Relaxed structures from a DFT study of RuO(cymene) adsorbed on Ru(10-15)

They can include metastable forms and reference structures, such as a clean host or a free molecule. Learned potentials proposed many of the starting structures, and made any amorphous part.

A slab (C10H14ORu101), relaxed in rev-vdW-DF2 with the first 50 atoms held:
126
Lattice="14.2115 0 0 -6.4626 11.9131 0 0 0 25" pbc="T T F"
Ru 7.378 0.919 6
Ru 6.086 3.301 6
Ru 4.793 5.684 6
Ru 3.501 8.067 6
Ru 2.208 10.449 6
Ru 0.273 0.148 6.134
Ru -1.02 2.53 6.134
Ru -2.312 4.913 6.134
Ru -3.605 7.296 6.134
Ru -4.897 9.678 6.134
Ru 4.793 1.058 6.803
Ru 3.501 3.441 6.803
Ru 2.208 5.824 6.803
Ru 0.916 8.206 6.803
Ru -0.377 10.589 6.803
Ru 11.899 0.287 6.937
Ru 10.607 2.67 6.937
Ru 9.314 5.053 6.937
Ru 8.022 7.435 6.937
Ru 6.729 9.818 6.937
Ru 2.208 1.198 7.607
Ru 0.916 3.581 7.607
Ru -0.377 5.963 7.607
Ru -1.669 8.346 7.607
Ru -2.962 10.729 7.607
Ru 9.314 0.427 7.741
Ru 8.022 2.81 7.741
Ru 6.729 5.192 7.741
Ru 5.437 7.575 7.741
Ru 4.144 9.957 7.741
Ru -0.377 1.338 8.411
Ru -1.669 3.72 8.411
Ru -2.962 6.103 8.411
Ru -4.254 8.485 8.411
Ru -5.547 10.868 8.411
Ru 6.729 0.567 8.544
Ru 5.437 2.949 8.544
Ru 4.144 5.332 8.544
Ru 2.852 7.714 8.544
Ru 1.559 10.097 8.544
Ru 11.25 1.477 9.214
Ru 9.957 3.86 9.214
Ru 8.665 6.242 9.214
Ru 7.372 8.625 9.214
Ru 6.08 11.008 9.214
Ru 4.144 0.706 9.348
Ru 2.852 3.089 9.348
Ru 1.559 5.471 9.348
Ru 0.267 7.854 9.348
Ru -1.026 10.237 9.348
Ru 8.67 1.619 10.023
Ru 7.383 4.006 10.021
Ru 6.09 6.386 10.011
Ru 4.798 8.768 10.009
Ru 3.504 11.151 10.02
Ru 1.543 0.87 10.084
Ru 0.275 3.237 10.12
Ru -1.017 5.613 10.113
Ru -2.309 7.984 10.107
Ru -3.606 10.379 10.124
Ru 6.059 1.753 10.823
Ru 4.793 4.146 10.792
Ru 3.496 6.525 10.8
Ru 2.207 8.909 10.793
Ru 0.901 11.275 10.821
Ru 11.88 3.354 10.947
Ru 10.589 5.739 10.936
Ru 9.308 8.133 10.945
Ru 8.015 10.503 10.932
Ru 13.191 0.968 10.951
Ru 3.473 1.895 11.633
Ru 2.184 4.277 11.645
Ru -0.393 9.026 11.641
Ru -1.669 11.424 11.572
Ru 10.576 1.11 11.74
Ru 8.002 5.888 11.742
Ru 0.888 6.652 11.653
Ru 6.715 8.263 11.732
Ru 5.416 10.647 11.729
Ru 9.28 3.485 11.758
Ru 0.89 2.07 12.32
Ru -0.421 4.408 12.331
Ru -1.711 6.774 12.331
Ru -4.306 11.651 12.318
Ru -2.935 9.083 12.383
Ru 8.001 1.256 12.471
Ru 6.672 3.606 12.489
Ru 5.384 6.008 12.478
Ru 4.095 8.39 12.473
Ru 2.791 10.777 12.488
Ru 12.585 2.228 13.101
Ru 11.292 4.586 13.09
Ru 10.011 6.925 13.09
Ru 8.763 9.374 13.145
Ru 4.192 3.81 13.226
Ru 2.899 6.197 13.234
Ru 1.613 8.586 13.229
Ru 7.474 11.757 13.157
Ru 5.373 1.453 13.315
Ru 0.283 10.862 13.313
Ru -2.706 10.953 14.049
O -0.988 11.798 14.551
C 6.866 10.577 15.035
C 0.958 0.228 15.141
C 7.807 9.468 15.082
H 5.799 10.347 15.068
H 1.319 1.254 15.267
H -1.123 2.073 15.256
H 7.392 8.472 15.267
H -2.265 9.013 15.305
C 7.303 11.911 15.303
C -5.011 9.694 15.373
C -4.505 11.07 15.354
H 11.775 0.831 15.483
H 9.822 7.648 15.508
C 12.819 1.085 15.724
C -4.261 8.583 16.109
H -3.772 11.328 16.15
C -2.762 8.814 16.279
H -2.28 7.912 16.687
H 12.881 1.282 16.81
H -2.549 9.645 16.97
H 8.245 8.058 17.395
C 9.304 8.333 17.483
H 9.827 7.523 18.011
H -4.841 9.242 18.103

A slab (C10H14ORu101), relaxed in rev-vdW-DF2 with the first 50 atoms held:
126
Lattice="14.2115 0 0 -6.4626 11.9131 0 0 0 25" pbc="T T F"
Ru 7.378 0.919 6
Ru 6.086 3.301 6
Ru 4.793 5.684 6
Ru 3.501 8.067 6
Ru 2.208 10.449 6
Ru 0.273 0.148 6.134
Ru -1.02 2.53 6.134
Ru -2.312 4.913 6.134
Ru -3.605 7.296 6.134
Ru -4.897 9.678 6.134
Ru 4.793 1.058 6.803
Ru 3.501 3.441 6.803
Ru 2.208 5.824 6.803
Ru 0.916 8.206 6.803
Ru -0.377 10.589 6.803
Ru 11.899 0.287 6.937
Ru 10.607 2.67 6.937
Ru 9.314 5.053 6.937
Ru 8.022 7.435 6.937
Ru 6.729 9.818 6.937
Ru 2.208 1.198 7.607
Ru 0.916 3.581 7.607
Ru -0.377 5.963 7.607
Ru -1.669 8.346 7.607
Ru -2.962 10.729 7.607
Ru 9.314 0.427 7.741
Ru 8.022 2.81 7.741
Ru 6.729 5.192 7.741
Ru 5.437 7.575 7.741
Ru 4.144 9.957 7.741
Ru -0.377 1.338 8.411
Ru -1.669 3.72 8.411
Ru -2.962 6.103 8.411
Ru -4.254 8.485 8.411
Ru -5.547 10.868 8.411
Ru 6.729 0.567 8.544
Ru 5.437 2.949 8.544
Ru 4.144 5.332 8.544
Ru 2.852 7.714 8.544
Ru 1.559 10.097 8.544
Ru 11.25 1.477 9.214
Ru 9.957 3.86 9.214
Ru 8.665 6.242 9.214
Ru 7.372 8.625 9.214
Ru 6.08 11.008 9.214
Ru 4.144 0.706 9.348
Ru 2.852 3.089 9.348
Ru 1.559 5.471 9.348
Ru 0.267 7.854 9.348
Ru -1.026 10.237 9.348
Ru 8.664 1.624 10.025
Ru 7.377 4.006 10.01
Ru 6.087 6.385 10.009
Ru 4.791 8.762 10.018
Ru 3.485 11.144 10.017
Ru 1.564 0.845 10.126
Ru 0.272 3.233 10.125
Ru -1.014 5.616 10.119
Ru -2.309 7.999 10.118
Ru -3.599 10.384 10.121
Ru 6.079 1.761 10.794
Ru 4.783 4.142 10.791
Ru 3.493 6.522 10.792
Ru 2.202 8.911 10.782
Ru 0.913 11.291 10.781
Ru 13.19 0.989 10.922
Ru 11.88 3.363 10.934
Ru 10.585 5.739 10.944
Ru 9.291 8.125 10.946
Ru 8.009 10.505 10.93
Ru 3.463 1.882 11.648
Ru 0.878 6.65 11.648
Ru -0.415 9.02 11.622
Ru -1.702 11.396 11.647
Ru 10.556 1.172 11.731
Ru 9.29 3.5 11.733
Ru 2.172 4.268 11.657
Ru 7.997 5.881 11.748
Ru 6.708 8.262 11.73
Ru 5.447 10.588 11.727
Ru 0.914 2.039 12.323
Ru -0.412 4.424 12.336
Ru -1.72 6.776 12.339
Ru -3.016 9.163 12.339
Ru -4.275 11.543 12.337
Ru 7.954 1.285 12.482
Ru 6.67 3.625 12.472
Ru 5.39 6.009 12.467
Ru 4.097 8.365 12.471
Ru 2.79 10.759 12.605
Ru 12.543 2.107 13.149
Ru 11.315 4.578 13.094
Ru 9.997 6.964 13.091
Ru 8.714 9.372 13.096
Ru 7.328 11.744 13.144
Ru 5.416 1.464 13.226
Ru 4.182 3.821 13.226
Ru 2.892 6.16 13.234
Ru 1.575 8.515 13.315
Ru 0.201 10.977 13.319
Ru 4.897 11.885 13.796
O 12.916 0.826 14.731
C 2.769 10.836 14.786
H 8.362 0.932 15.015
C 1.639 11.778 14.953
H 4.556 8.714 15.077
C 2.54 9.422 15.205
H 2.953 6.674 15.307
H 3.699 11.257 15.292
C 1.194 9.018 15.426
C 0.095 9.967 15.357
C 0.354 11.378 15.426
H 5.911 1.441 15.497
H -0.904 9.605 15.61
C 3.725 8.678 15.816
H 4.81 0.082 15.944
H 0.991 8.049 15.894
C 5.844 0.448 16.009
C 3.448 7.216 16.151
H 4.381 6.685 16.382
H 4.579 10.404 16.905
H 2.763 7.114 17.008
H 6.072 0.655 17.071
C 4.213 9.385 17.097
H 5.044 8.82 17.542
H 3.4 9.443 17.838

A slab (C10H14ORu101), relaxed in rev-vdW-DF2 with the first 50 atoms held:
126
Lattice="14.2115 0 0 -6.4626 11.9131 0 0 0 25" pbc="T T F"
Ru 7.378 0.919 6
Ru 6.086 3.301 6
Ru 4.793 5.684 6
Ru 3.501 8.067 6
Ru 2.208 10.449 6
Ru 0.273 0.148 6.134
Ru -1.02 2.53 6.134
Ru -2.312 4.913 6.134
Ru -3.605 7.296 6.134
Ru -4.897 9.678 6.134
Ru 4.793 1.058 6.803
Ru 3.501 3.441 6.803
Ru 2.208 5.824 6.803
Ru 0.916 8.206 6.803
Ru -0.377 10.589 6.803
Ru 11.899 0.287 6.937
Ru 10.607 2.67 6.937
Ru 9.314 5.053 6.937
Ru 8.022 7.435 6.937
Ru 6.729 9.818 6.937
Ru 2.208 1.198 7.607
Ru 0.916 3.581 7.607
Ru -0.377 5.963 7.607
Ru -1.669 8.346 7.607
Ru -2.962 10.729 7.607
Ru 9.314 0.427 7.741
Ru 8.022 2.81 7.741
Ru 6.729 5.192 7.741
Ru 5.437 7.575 7.741
Ru 4.144 9.957 7.741
Ru -0.377 1.338 8.411
Ru -1.669 3.72 8.411
Ru -2.962 6.103 8.411
Ru -4.254 8.485 8.411
Ru -5.547 10.868 8.411
Ru 6.729 0.567 8.544
Ru 5.437 2.949 8.544
Ru 4.144 5.332 8.544
Ru 2.852 7.714 8.544
Ru 1.559 10.097 8.544
Ru 11.25 1.477 9.214
Ru 9.957 3.86 9.214
Ru 8.665 6.242 9.214
Ru 7.372 8.625 9.214
Ru 6.08 11.008 9.214
Ru 4.144 0.706 9.348
Ru 2.852 3.089 9.348
Ru 1.559 5.471 9.348
Ru 0.267 7.854 9.348
Ru -1.026 10.237 9.348
Ru 8.674 1.619 10.02
Ru 7.377 4.004 10.024
Ru 6.09 6.391 10.018
Ru 4.797 8.773 10.015
Ru 3.503 11.152 10.015
Ru 1.564 0.846 10.118
Ru 0.259 3.241 10.091
Ru -1.018 5.615 10.117
Ru -2.31 7.996 10.114
Ru -3.602 10.362 10.1
Ru 6.064 1.743 10.826
Ru 4.768 4.144 10.823
Ru 3.501 6.53 10.793
Ru 2.201 8.908 10.802
Ru 0.913 11.293 10.797
Ru 13.181 0.981 10.924
Ru 11.877 3.359 10.94
Ru 10.582 5.742 10.939
Ru 9.297 8.126 10.939
Ru 8.008 10.525 10.935
Ru 3.517 1.901 11.56
Ru 2.179 4.281 11.643
Ru -1.693 11.412 11.643
Ru 10.602 1.119 11.726
Ru 0.89 6.652 11.652
Ru 6.703 8.267 11.739
Ru -0.407 9.033 11.653
Ru 5.425 10.659 11.742
Ru 9.28 3.495 11.752
Ru 7.987 5.873 11.753
Ru -0.427 4.413 12.332
Ru -1.709 6.785 12.328
Ru -3.004 9.158 12.332
Ru 0.856 2.108 12.35
Ru -4.236 11.463 12.362
Ru 7.952 1.249 12.493
Ru 6.71 3.642 12.471
Ru 5.39 6.006 12.483
Ru 4.093 8.399 12.478
Ru 2.796 10.773 12.48
Ru 12.621 2.187 13.117
Ru 11.278 4.607 13.091
Ru 10.012 6.955 13.089
Ru 8.705 9.325 13.091
Ru 2.904 6.204 13.228
Ru 1.601 8.582 13.234
Ru 0.309 10.97 13.231
Ru 7.495 11.755 13.162
Ru 5.434 1.35 13.325
Ru 4.091 3.859 13.317
Ru 2.53 1.473 14.008
O 4.246 2.347 14.588
H 0.062 4.496 14.627
C 13.149 0.431 15.212
H 8.832 9.66 15.206
C 13.077 1.88 15.33
H 5.759 11.777 15.33
C -6.275 11.657 15.357
H -2.212 4.408 15.515
H 7.026 9.68 15.456
H 12.098 2.309 15.575
C 0.028 2.646 15.616
C 1.375 0.536 15.663
C -0.036 4.154 15.702
C 7.967 10.19 15.705
C 1.271 1.963 15.809
H 2.099 4.576 15.965
H 2.181 0.01 16.19
C -1.38 4.698 16.188
H -1.358 5.797 16.2
H 2.05 2.485 16.37
C 1.132 4.81 16.438
H 1.013 5.903 16.409
H 8.174 10.031 16.78
H -1.625 4.337 17.199
H 1.175 4.5 17.495

A slab (C10H14ORu101), relaxed in rev-vdW-DF2 with the first 50 atoms held:
126
Lattice="14.2115 0 0 -6.4626 11.9131 0 0 0 25" pbc="T T F"
Ru 7.378 0.919 6
Ru 6.086 3.301 6
Ru 4.793 5.684 6
Ru 3.501 8.067 6
Ru 2.208 10.449 6
Ru 0.273 0.148 6.134
Ru -1.02 2.53 6.134
Ru -2.312 4.913 6.134
Ru -3.605 7.296 6.134
Ru -4.897 9.678 6.134
Ru 4.793 1.058 6.803
Ru 3.501 3.441 6.803
Ru 2.208 5.824 6.803
Ru 0.916 8.206 6.803
Ru -0.377 10.589 6.803
Ru 11.899 0.287 6.937
Ru 10.607 2.67 6.937
Ru 9.314 5.053 6.937
Ru 8.022 7.435 6.937
Ru 6.729 9.818 6.937
Ru 2.208 1.198 7.607
Ru 0.916 3.581 7.607
Ru -0.377 5.963 7.607
Ru -1.669 8.346 7.607
Ru -2.962 10.729 7.607
Ru 9.314 0.427 7.741
Ru 8.022 2.81 7.741
Ru 6.729 5.192 7.741
Ru 5.437 7.575 7.741
Ru 4.144 9.957 7.741
Ru -0.377 1.338 8.411
Ru -1.669 3.72 8.411
Ru -2.962 6.103 8.411
Ru -4.254 8.485 8.411
Ru -5.547 10.868 8.411
Ru 6.729 0.567 8.544
Ru 5.437 2.949 8.544
Ru 4.144 5.332 8.544
Ru 2.852 7.714 8.544
Ru 1.559 10.097 8.544
Ru 11.25 1.477 9.214
Ru 9.957 3.86 9.214
Ru 8.665 6.242 9.214
Ru 7.372 8.625 9.214
Ru 6.08 11.008 9.214
Ru 4.144 0.706 9.348
Ru 2.852 3.089 9.348
Ru 1.559 5.471 9.348
Ru 0.267 7.854 9.348
Ru -1.026 10.237 9.348
Ru 8.674 1.622 10.011
Ru 7.38 4.003 10.012
Ru 6.091 6.388 10.018
Ru 4.792 8.767 10.023
Ru 3.502 11.152 10.019
Ru 1.569 0.846 10.117
Ru 0.277 3.21 10.092
Ru -1.02 5.614 10.126
Ru -2.32 8.005 10.104
Ru -3.604 10.383 10.118
Ru 6.082 1.757 10.799
Ru 4.796 4.144 10.791
Ru 3.486 6.511 10.821
Ru 2.184 8.902 10.824
Ru 0.914 11.29 10.796
Ru 11.893 3.356 10.937
Ru 10.6 5.748 10.928
Ru 9.294 8.133 10.941
Ru 8 10.508 10.94
Ru 13.169 0.996 10.954
Ru 3.482 1.886 11.648
Ru 2.19 4.265 11.63
Ru 0.914 6.679 11.572
Ru -0.403 9.04 11.645
Ru 10.589 1.121 11.727
Ru 9.299 3.501 11.728
Ru 8.002 5.876 11.736
Ru 5.405 10.643 11.742
Ru -1.698 11.413 11.652
Ru 6.689 8.262 11.751
Ru 0.909 2.022 12.321
Ru -0.348 4.368 12.34
Ru -3.008 9.17 12.329
Ru -4.289 11.543 12.323
Ru -1.737 6.859 12.369
Ru 7.969 1.241 12.476
Ru 6.681 3.622 12.477
Ru 5.382 6.012 12.484
Ru 4.125 8.406 12.471
Ru 2.799 10.755 12.49
Ru 11.284 4.612 13.127
Ru 9.981 6.987 13.095
Ru 8.709 9.363 13.087
Ru 7.424 11.729 13.108
Ru 5.484 1.43 13.233
Ru 12.66 2.295 13.172
Ru 4.197 3.822 13.225
Ru 0.318 10.963 13.232
Ru 2.878 6.089 13.317
Ru 1.512 8.594 13.323
Ru -0.004 6.032 14.074
O 1.636 7.017 14.569
H 1.786 2.033 14.662
H 0.384 0.104 14.944
C 10.976 3.752 15.137
H -3.725 7.138 15.089
C 11.957 2.684 15.216
H 9.919 3.479 15.224
C -0.85 2.975 15.324
C 11.353 5.123 15.306
H 9.286 5.788 15.438
H 11.576 1.702 15.516
C -0.475 4.396 15.558
C -1.467 5.425 15.627
C 10.306 6.153 15.629
H 12.918 0.247 15.703
C 1.571 2.208 15.736
C -0.23 0.492 15.815
C 0.085 1.977 16.025
H 1.916 3.223 15.974
H 0.414 4.533 16.182
H 2.189 1.497 16.305
H -1.299 6.283 16.292
H -6.301 11.802 16.649
H 10.356 6.476 16.686
H -0.071 2.179 17.107
